Relaxed surfaces of PdNiSi2 (P21/m)

Miller indices refer to the conventional cell with roughly a = 5.4 Å, b = 3.4 Å, c = 5.9 Å, beta = 90.5°. A slab's termination, or an adsorbate's site, needn't be the most stable one. Unless it was free, the lattice is the bulk crystal's, which may come from another functional.

A (011) slab (6 Ni, 6 Pd and 12 Si atoms), relaxed in r2SCAN:
24
Lattice="5.3589 0 0 -0.046 6.78 0 0 0 22.1151" pbc="T T F"
Si 3.431 4.88 7.288
Si 4.295 1.523 7.38
Pd 5.303 6.262 8.045
Ni 2.659 2.869 8.179
Ni 2.744 0.151 8.349
Pd 5.284 3.51 8.283
Si 1.037 1.486 8.982
Si 1.748 4.926 9.067
Si 4.242 0.003 10.116
Si 3.555 3.434 10.146
Ni 2.625 1.405 10.854
Pd -0.008 4.82 10.946
Pd 5.32 1.96 11.169
Ni 2.688 5.375 11.262
Si 1.758 3.346 11.969
Si 1.071 6.777 11.999
Si 3.565 1.854 13.048
Si 4.276 5.294 13.134
Pd 0.029 3.27 13.832
Ni 2.569 6.629 13.766
Ni 2.654 3.911 13.936
Pd 0.01 0.518 14.07
Si 1.018 5.257 14.735
Si 1.882 1.9 14.827

A (011) slab with H added as an adsorbate (1 H, 12 Ni, 12 Pd and 24 Si atoms), relaxed in r2SCAN with the first 24 atoms held:
49
Lattice="5.3129 6.78 0 -5.4049 6.78 0 0 0 22.1151" pbc="T T F"
Si -1.928 4.88 6.038
Si 3.431 4.88 6.038
Si -1.064 1.523 6.13
Si -1.11 8.303 6.13
Pd -0.056 6.262 6.795
Pd -0.102 13.042 6.795
Ni -2.746 9.649 6.929
Ni 2.613 9.649 6.929
Pd -0.075 3.51 7.033
Pd -0.121 10.29 7.033
Ni -2.661 6.931 7.099
Ni 2.698 6.931 7.099
Si 1.037 1.486 7.732
Si 0.991 8.266 7.732
Si -3.611 4.926 7.817
Si 1.748 4.926 7.817
Si -1.804 3.434 8.896
Si -1.163 6.783 8.866
Si 4.196 6.783 8.866
Si -1.85 10.214 8.896
Ni -2.779 8.185 9.604
Ni 2.579 8.185 9.604
Pd -0.008 4.82 9.696
Pd -0.054 11.6 9.696
Pd -0.038 1.953 9.922
Pd -0.087 8.73 9.922
Ni -2.673 5.368 9.995
Ni 2.691 5.367 10.017
Si 1.755 3.346 10.725
Si -4.267 6.778 10.744
Si 1.706 10.13 10.729
Si 1.078 6.772 10.757
Si -1.852 8.597 11.802
Si 3.497 8.634 11.81
Si -1.124 5.272 11.888
Si -1.118 12.043 11.915
Ni 2.57 6.61 12.526
Pd 0.021 3.255 12.578
Ni -2.823 6.606 12.565
Pd -0.033 10.021 12.578
Ni -2.733 3.891 12.714
Ni 2.653 3.877 12.7
Pd 0.001 0.498 12.772
Pd -0.046 7.266 12.828
Si 1.018 5.233 13.471
Si -3.534 8.629 13.57
Si 1.802 8.681 13.573
Si 0.952 11.996 13.634
H 0.538 12.047 15.066

A (011) slab with S added as an adsorbate (12 Ni, 12 Pd, 1 S and 24 Si atoms), relaxed in r2SCAN with the first 24 atoms held:
49
Lattice="5.3129 6.78 0 -5.4049 6.78 0 0 0 22.1151" pbc="T T F"
Si -1.928 4.88 6.038
Si 3.431 4.88 6.038
Si -1.064 1.523 6.13
Si -1.11 8.303 6.13
Pd -0.056 6.262 6.795
Pd -0.102 13.042 6.795
Ni -2.746 9.649 6.929
Ni 2.613 9.649 6.929
Pd -0.075 3.51 7.033
Pd -0.121 10.29 7.033
Ni -2.661 6.931 7.099
Ni 2.698 6.931 7.099
Si 1.037 1.486 7.732
Si 0.991 8.266 7.732
Si -3.611 4.926 7.817
Si 1.748 4.926 7.817
Si -1.804 3.434 8.896
Si -1.163 6.783 8.866
Si 4.196 6.783 8.866
Si -1.85 10.214 8.896
Ni -2.779 8.185 9.604
Ni 2.579 8.185 9.604
Pd -0.008 4.82 9.696
Pd -0.054 11.6 9.696
Pd -0.037 1.934 9.919
Pd -0.084 8.736 9.934
Ni -2.679 5.373 9.994
Ni 2.674 5.368 9.986
Si 1.755 3.326 10.713
Si 1.079 6.784 10.748
Si -4.233 6.778 10.824
Si 1.713 10.143 10.769
Si -1.115 5.243 11.822
Si -1.88 8.587 11.844
Si 3.494 8.587 11.823
Si -1.168 12.029 11.854
Pd 0.002 3.223 12.543
Ni 2.539 6.579 12.521
Pd -0.051 10.028 12.625
Ni 2.623 3.868 12.687
Ni -2.776 6.572 12.654
Pd -0.027 0.446 12.845
Ni -2.689 3.849 12.776
Pd -0.074 7.239 12.797
Si 0.981 5.198 13.48
Si -3.605 8.636 13.588
Si 1.751 8.622 13.55
Si 0.791 11.977 13.761
S -2.577 5.253 14.582

A (011) slab with S added as an adsorbate (12 Ni, 12 Pd, 1 S and 24 Si atoms), relaxed in r2SCAN with the first 24 atoms held:
49
Lattice="5.3129 6.78 0 -5.4049 6.78 0 0 0 22.1151" pbc="T T F"
Si -1.928 4.88 6.038
Si 3.431 4.88 6.038
Si -1.064 1.523 6.13
Si -1.11 8.303 6.13
Pd -0.056 6.262 6.795
Pd -0.102 13.042 6.795
Ni -2.746 9.649 6.929
Ni 2.613 9.649 6.929
Pd -0.075 3.51 7.033
Pd -0.121 10.29 7.033
Ni -2.661 6.931 7.099
Ni 2.698 6.931 7.099
Si 1.037 1.486 7.732
Si 0.991 8.266 7.732
Si -3.611 4.926 7.817
Si 1.748 4.926 7.817
Si -1.804 3.434 8.896
Si -1.163 6.783 8.866
Si 4.196 6.783 8.866
Si -1.85 10.214 8.896
Ni -2.779 8.185 9.604
Ni 2.579 8.185 9.604
Pd -0.008 4.82 9.696
Pd -0.054 11.6 9.696
Pd -0.032 1.968 9.88
Pd -0.091 8.719 9.89
Ni -2.679 5.392 10.012
Ni 2.682 5.393 9.992
Si 1.766 3.36 10.701
Si 1.725 10.119 10.664
Si -4.316 6.796 10.784
Si 1.084 6.774 10.797
Si -1.858 8.603 11.788
Si 3.554 8.594 11.849
Si -1.04 5.334 11.869
Si -1.163 12.13 11.892
Pd -0.06 10.079 12.402
Pd 0.057 3.25 12.53
Ni -2.811 6.614 12.523
Ni -2.643 3.928 12.6
Ni 2.566 6.673 12.642
Ni 2.647 3.918 12.68
Pd -0.043 7.303 12.885
Pd 0.033 0.454 12.955
Si 0.997 5.236 13.521
Si 1.695 8.827 13.538
Si -3.522 8.67 13.555
Si 1.022 11.877 13.6
S 2.241 10.462 14.942

A (011) slab with S added as an adsorbate (12 Ni, 12 Pd, 1 S and 24 Si atoms), relaxed in r2SCAN with the first 24 atoms held:
49
Lattice="5.3129 6.78 0 -5.4049 6.78 0 0 0 22.1151" pbc="T T F"
Si -1.928 4.88 6.038
Si 3.431 4.88 6.038
Si -1.064 1.523 6.13
Si -1.11 8.303 6.13
Pd -0.056 6.262 6.795
Pd -0.102 13.042 6.795
Ni -2.746 9.649 6.929
Ni 2.613 9.649 6.929
Pd -0.075 3.51 7.033
Pd -0.121 10.29 7.033
Ni -2.661 6.931 7.099
Ni 2.698 6.931 7.099
Si 1.037 1.486 7.732
Si 0.991 8.266 7.732
Si -3.611 4.926 7.817
Si 1.748 4.926 7.817
Si -1.804 3.434 8.896
Si -1.163 6.783 8.866
Si 4.196 6.783 8.866
Si -1.85 10.214 8.896
Ni -2.779 8.185 9.604
Ni 2.579 8.185 9.604
Pd -0.008 4.82 9.696
Pd -0.054 11.6 9.696
Pd -0.038 1.969 9.893
Pd -0.076 8.743 9.909
Ni -2.686 5.376 9.999
Ni 2.688 5.368 10.006
Si 1.763 3.343 10.717
Si 1.07 6.772 10.746
Si 1.713 10.132 10.745
Si -4.314 6.782 10.784
Si -1.81 8.628 11.798
Si 3.541 8.623 11.817
Si -1.102 5.275 11.878
Si -1.108 12.056 11.886
Ni -2.786 6.627 12.491
Ni 2.572 6.616 12.492
Pd 0.035 3.255 12.575
Pd -0.008 10.055 12.622
Ni -2.705 3.896 12.725
Ni 2.66 3.889 12.685
Pd -0.031 7.278 12.821
Pd -0.003 0.469 12.874
Si 1.032 5.241 13.457
Si -3.526 8.636 13.522
Si 1.827 8.676 13.534
Si 1.055 12.012 13.707
S 0.232 12.742 15.398
